Relaxed point defects in Sr3Sc4O9 (R3)

Each is one defect in a periodic cell, named by the atoms that it adds and removes. Nearby atoms may have rearranged, and its site needn't be the most stable one. Unless it was free, the lattice is the bulk crystal's, which may come from another functional.

One interstitial He atom (HeO27Sc12Sr9), relaxed in r2SCAN with the lattice free:
49
Lattice="0.0069 3.2803 -7.8948 8.5108 4.9199 -0.0077 17.0244 3.2872 -7.9069" pbc="T T T"
Sc 19.903 8.218 -14.575
Sr 22.73 9.884 -13.847
O 18.716 7.134 -13.15
O 15.766 7.716 -13.172
O 19.594 9.792 -13.163
Sc 17.064 6.574 -12.078
Sc 14.236 8.21 -11.612
Sc 19.906 8.216 -11.617
O 16.734 4.968 -10.451
O 12.911 7.076 -10.524
O 18.629 7.079 -10.458
O 15.872 7.633 -10.514
O 21.536 7.668 -10.492
O 11.06 4.96 -10.444
Sr 8.504 4.873 -9.761
Sr 14.222 4.965 -9.844
Sc 11.395 6.574 -9.104
Sc 17.061 6.566 -9.117
Sr 19.906 8.217 -8.117
O 3.238 3.285 -7.864
O 8.898 3.28 -7.862
O 14.56 3.288 -7.904
O 6.961 5.444 -7.857
O 18.314 5.436 -7.906
O 12.643 5.454 -7.896
O 9.799 6.039 -7.874
O 15.474 6.035 -7.896
O 21.139 6.048 -7.908
Sr 5.72 3.274 -7.602
Sc 14.221 4.912 -6.681
Sc 8.57 4.931 -6.635
Sr 17.069 6.496 -6.003
Sr 11.387 6.566 -5.945
O 7.356 3.809 -5.29
O 13.031 3.857 -5.279
O 4.452 4.424 -5.301
O 13.891 6.544 -5.332
O 10.107 4.497 -5.223
O 8.167 6.495 -5.229
Sc 5.726 3.289 -4.152
Sc 11.406 3.302 -4.18
He 9.064 2.515 -3.923
Sc 8.551 4.941 -3.697
O 5.394 1.722 -2.634
O 7.264 3.805 -2.556
O 10.164 4.398 -2.533
Sr 2.907 1.623 -1.938
Sc 5.712 3.272 -1.201
Sr 8.546 4.916 -0.235
